Relaxed structures: Fm-3m K2Te(110) on Fd-3m Ge(100)

2 cells of K2Te(110) on 6 of Ge(100), with [1-10] along [001]; the film is strained by +4.4% and −1.6% in the plane and −0.9% along its normal. The learned potential PET-MAD placed the film on the substrate, for up to three pairs of terminations. DFT then relaxed up to 6 Å on each side of the interface, with the rest of the substrate held and the rest of the film rigid, and the same atoms of each slab alone.

The interface (96 Ge, 12 H, 28 K and 14 Te atoms), relaxed in r2SCAN+rVV10:
150
Lattice="4.0008 4.0008 0 -12.0024 12.0024 0 0 0 56" pbc="T T F"
H -1.188 2.007 7.35
H 1.194 2.016 7.345
H -5.189 6.008 7.35
H -2.807 6.017 7.345
H -1.188 6.008 7.35
H 1.194 6.017 7.345
H -9.19 10.009 7.35
H -6.807 10.017 7.345
H -5.189 10.009 7.35
H -2.807 10.017 7.345
H -9.19 14.01 7.35
H -6.807 14.018 7.345
Ge 0.005 2.009 8.289
Ge -3.996 6.01 8.289
Ge 0.005 6.01 8.289
Ge -7.996 10.011 8.289
Ge -3.996 10.011 8.289
Ge -7.996 14.011 8.289
Ge 0.003 0.008 9.666
Ge -3.997 4.009 9.666
Ge 0.003 4.009 9.666
Ge -7.998 8.01 9.666
Ge -3.997 8.01 9.666
Ge -7.998 12.011 9.666
Ge -1.997 4.005 11.075
Ge 2.004 4.006 11.075
Ge -5.998 8.006 11.075
Ge -1.997 8.006 11.075
Ge -9.999 12.007 11.075
Ge -5.998 12.007 11.075
Ge -1.999 2.005 12.496
Ge 2.001 2.005 12.496
Ge -6 6.005 12.496
Ge -1.999 6.005 12.496
Ge -10.001 10.006 12.496
Ge -6 10.006 12.496
Ge 0 2 13.913
Ge -4.001 6.001 13.913
Ge 0 6.001 13.913
Ge -8.002 10.002 13.913
Ge -4.001 10.002 13.913
Ge -8.002 14.003 13.913
Ge 0 0 15.328
Ge -4.001 4.001 15.328
Ge 0 4.001 15.328
Ge -8.002 8.002 15.328
Ge -4.001 8.002 15.328
Ge -8.002 12.002 15.328
Ge -2 4.001 16.742
Ge 2 4.001 16.742
Ge -6.001 8.002 16.742
Ge -2 8.002 16.742
Ge -10.002 12.002 16.742
Ge -6.001 12.002 16.742
Ge -2 2 18.156
Ge 2 2 18.156
Ge -6.001 6.001 18.156
Ge -2 6.001 18.156
Ge -10.002 10.002 18.156
Ge -6.001 10.002 18.156
Ge 0 2 19.571
Ge -4.001 6.001 19.571
Ge 0 6.001 19.571
Ge -8.002 10.002 19.571
Ge -4.001 10.002 19.571
Ge -8.002 14.003 19.571
Ge 0 0 20.985
Ge -4.001 4.001 20.985
Ge 0 4.001 20.985
Ge -8.002 8.002 20.985
Ge -4.001 8.002 20.985
Ge -8.002 12.002 20.985
Ge -2 4.001 22.4
Ge 2 4.001 22.4
Ge -6.001 8.002 22.4
Ge -2 8.002 22.4
Ge -10.002 12.002 22.4
Ge -6.001 12.002 22.4
Ge -2 2 23.814
Ge 2 2 23.814
Ge -6.001 6.001 23.814
Ge -2 6.001 23.814
Ge -10.002 10.002 23.814
Ge -6.001 10.002 23.814
Ge -0.001 6.033 25.161
Ge -4.007 10.015 25.192
Ge -8.004 13.975 25.167
Ge -0.002 1.987 25.278
Ge -4 6.011 25.28
Ge -7.998 10.016 25.305
Ge -0.018 4.097 26.602
Ge -3.99 8.073 26.649
Ge -7.966 15.895 26.64
Ge -0.054 7.933 26.653
Ge -4.009 11.947 26.674
Ge -7.947 12.103 26.698
Ge 1.947 3.821 28.049
Ge -2.033 4.053 28.043
Ge -5.989 7.955 28.041
Ge -2.016 8.078 28.148
Ge -9.972 11.993 28.099
Ge -5.972 11.919 28.204
Ge -1.072 1.922 28.823
Ge -2.871 6.007 29.367
Ge -9.056 10.046 29.367
Ge 1.273 1.899 29.527
Ge -6.515 9.864 29.532
Ge -5.434 6.057 29.588
K -3.894 8.743 31.324
K 0.848 6.464 31.368
K -8.623 15.303 31.45
Te -2.302 5.769 31.942
Te -9.356 10.945 31.915
K -6.023 11.734 32.049
K -4.777 6.486 34.331
Te 2.035 4.44 34.456
K -10.522 12.928 34.467
K -1.369 3.854 34.589
K -7.668 9.487 34.647
Te -4.284 10.069 34.56
Te -3.141 5.271 37.313
K 0.36 5.771 37.313
K -2.641 8.771 37.313
Te -9.142 11.272 37.313
K -5.641 11.772 37.313
K -8.642 14.773 37.313
K -1.641 3.77 40.161
Te 1.86 4.27 40.161
K -4.641 6.771 40.161
K -7.642 9.771 40.161
Te -4.141 10.272 40.161
K -10.642 12.772 40.161
Te -3.141 5.271 43.01
K 0.36 5.771 43.01
K -2.641 8.771 43.01
Te -9.142 11.272 43.01
K -5.641 11.772 43.01
K -8.642 14.773 43.01
K -1.629 3.753 45.795
K -4.658 6.787 45.794
K -7.63 9.755 45.795
K -10.66 12.788 45.794
Te 1.856 4.269 45.922
Te -4.145 10.27 45.922
Te -3.145 5.269 48.491
Te -9.146 11.27 48.491
K 0.221 5.909 48.613
K -2.507 8.631 48.615
K -5.78 11.91 48.613
K -8.508 14.632 48.615

The strained slab of Fm-3m K2Te(110) alone (28 K and 14 Te atoms), relaxed in r2SCAN+rVV10:
42
Lattice="4.0008 4.0008 0 -12.0024 12.0024 0 0 0 30.24" pbc="T T F"
K 0.174 5.926 6.668
K -2.554 8.648 6.667
K -5.828 11.927 6.668
K -8.556 14.649 6.667
Te -3.193 5.286 6.791
Te -9.195 11.287 6.791
Te 1.808 4.286 9.36
Te -4.193 10.288 9.36
K -1.677 3.771 9.486
K -4.707 6.804 9.487
K -7.678 9.772 9.486
K -10.708 12.806 9.487
Te -3.19 5.287 12.271
K 0.31 5.788 12.271
K -2.69 8.788 12.271
Te -9.192 11.289 12.271
K -5.691 11.789 12.271
K -8.691 14.789 12.271
K -1.69 3.787 15.12
Te 1.811 4.287 15.12
K -4.691 6.788 15.12
K -7.691 9.788 15.12
Te -4.191 10.288 15.12
K -10.692 12.789 15.12
Te -3.19 5.287 17.968
K 0.31 5.788 17.968
K -2.69 8.788 17.968
Te -9.192 11.289 17.968
K -5.691 11.789 17.968
K -8.691 14.789 17.968
K -1.678 3.77 20.753
K -4.708 6.804 20.752
K -7.679 9.771 20.753
K -10.709 12.805 20.752
Te 1.807 4.286 20.881
Te -4.194 10.287 20.881
Te -3.194 5.286 23.449
Te -9.195 11.287 23.449
K 0.172 5.926 23.571
K -2.556 8.647 23.573
K -5.829 11.927 23.571
K -8.557 14.649 23.573
